Relaxed point defects in NdAuSb2 (P4/nmm)

Each is one defect in a periodic cell, named by the atoms that it adds and removes. Nearby atoms may have rearranged, and its site needn't be the most stable one. Unless it was free, the lattice is the bulk crystal's, which may come from another functional.

One Au vacancy (Au11Nd12Sb24), relaxed in r2SCAN+rVV10:
47
Lattice="-4.3876 8.7752 0 0 -4.3876 -10.4105 -13.1628 -8.7752 -20.821" pbc="T T T"
Sb -14.261 -9.871 -29.402
Nd -16.441 -3.29 -28.61
Sb -12.057 -9.867 -26.032
Sb -14.261 -7.688 -26.031
Sb -14.257 -3.281 -26.018
Nd -14.243 -5.52 -23.481
Nd -9.873 -9.875 -23.442
Sb -12.067 -3.293 -22.651
Sb -12.03 -7.684 -22.524
Au -14.236 -3.371 -20.863
Au -9.897 -3.209 -20.863
Au -12.032 -5.527 -20.807
Au -16.42 -1.081 -20.813
Au -12.1 -1.055 -20.811
Sb -9.873 -5.505 -19.118
Sb -14.256 -1.071 -19.116
Sb -9.868 -1.09 -18.993
Nd -7.69 -7.667 -18.198
Nd -12.063 -3.283 -18.176
Nd -7.707 -3.294 -18.167
Sb -7.688 -5.479 -15.621
Sb -9.874 -3.284 -15.599
Sb -5.481 -3.289 -15.629
Sb -12.072 -1.105 -15.622
Sb -7.679 -1.105 -15.605
Sb -9.89 1.088 -15.608
Nd -5.503 -5.46 -13.071
Nd -5.499 -1.123 -13.067
Nd -9.874 -1.105 -13.029
Sb -3.291 -3.294 -12.24
Sb -7.67 1.108 -12.233
Sb -7.715 -3.288 -12.114
Au -5.444 -3.276 -10.39
Au -1.138 -3.3 -10.389
Au -7.711 -1.11 -10.406
Au -3.29 -1.105 -10.405
Au -5.485 1.097 -10.42
Au -7.68 3.293 -10.411
Sb -5.479 -1.08 -8.587
Sb -5.494 3.279 -8.589
Nd -3.265 1.115 -7.764
Nd -7.679 5.49 -7.743
Sb -3.291 -1.096 -5.203
Sb -3.284 3.292 -5.22
Sb -5.469 5.484 -5.21
Nd -1.079 -1.086 -2.655
Sb -3.299 5.469 -1.816
